Relaxed structures: ZrRhAs

One point defect at a time was put into ZrRhAs: As vacancy; Zr vacancy; Rh interstitial. The perfect cell has 24 atoms. Its lattice was held, and the atoms relaxed.

A neutral As vacancy in ZrRhAs (F-43m), 24-atom cell, relaxed in r2SCAN (VASP):
{"group": "F-43m", "cell": {"a": 12.15}, "sites": [["As", "4c", 0.25, 0.25, 0.25], ["As", "24f", 0, 0, 0.2474], ["Rh", "16e", 0.1218, 0.1218, 0.6218], ["Rh", "16e", 0.1257, 0.1257, 0.1257], ["Zr", "4a", 0, 0, 0], ["Zr", "4b", 0, 0, 0.5], ["Zr", "24g", 0.0001, 0.25, 0.75]]}

A neutral As vacancy in ZrRhAs (F-43m), 24-atom cell, relaxed in PBEsol (GPAW):
{"group": "F-43m", "cell": {"a": 12.078}, "sites": [["As", "4c", 0.25, 0.25, 0.25], ["As", "24f", 0, 0, 0.2474], ["Rh", "16e", 0.1221, 0.1221, 0.6221], ["Rh", "16e", 0.1257, 0.1257, 0.1257], ["Zr", "4a", 0, 0, 0], ["Zr", "4b", 0, 0, 0.5], ["Zr", "24g", 0.0002, 0.25, 0.75]]}

A neutral Zr vacancy in ZrRhAs (F-43m), 24-atom cell, relaxed in r2SCAN (VASP):
{"group": "F-43m", "cell": {"a": 12.15}, "sites": [["As", "4c", 0.25, 0.25, 0.25], ["As", "4d", 0.25, 0.25, 0.75], ["As", "24f", 0, 0, 0.2513], ["Rh", "16e", 0.1226, 0.1226, 0.1226], ["Rh", "16e", 0.1257, 0.1257, 0.6257], ["Zr", "4b", 0, 0, 0.5], ["Zr", "24g", 0.0013, 0.25, 0.75]]}

A neutral Zr vacancy in ZrRhAs (F-43m), 24-atom cell, relaxed in PBEsol (GPAW):
{"group": "F-43m", "cell": {"a": 12.078}, "sites": [["As", "4c", 0.25, 0.25, 0.25], ["As", "4d", 0.25, 0.25, 0.75], ["As", "24f", 0, 0, 0.2512], ["Rh", "16e", 0.1219, 0.1219, 0.1219], ["Rh", "16e", 0.1257, 0.1257, 0.6257], ["Zr", "4b", 0, 0, 0.5], ["Zr", "24g", 0.001, 0.25, 0.75]]}

A neutral Rh interstitial in ZrRhAs (F-43m), 24-atom cell, spin-polarized, relaxed in r2SCAN (VASP):
{"group": "F-43m", "cell": {"a": 12.15}, "sites": [["As", "16e", 0.1239, 0.1239, 0.3761], ["As", "16e", 0.1278, 0.1278, 0.8722], ["Rh", "4a", 0, 0, 0], ["Rh", "4c", 0.25, 0.25, 0.25], ["Rh", "4d", 0.25, 0.25, 0.75], ["Rh", "24f", 0, 0, 0.2512], ["Zr", "16e", 0.1253, 0.1253, 0.6253], ["Zr", "16e", 0.1284, 0.1284, 0.1284]]}

A neutral Rh interstitial in ZrRhAs (F-43m), 24-atom cell, spin-polarized, relaxed in PBEsol (GPAW):
{"group": "F-43m", "cell": {"a": 12.078}, "sites": [["As", "16e", 0.1238, 0.1238, 0.3762], ["As", "16e", 0.128, 0.128, 0.872], ["Rh", "4a", 0, 0, 0], ["Rh", "4c", 0.25, 0.25, 0.25], ["Rh", "4d", 0.25, 0.25, 0.75], ["Rh", "24f", 0, 0, 0.2509], ["Zr", "16e", 0.1253, 0.1253, 0.6253], ["Zr", "16e", 0.1285, 0.1285, 0.1285]]}
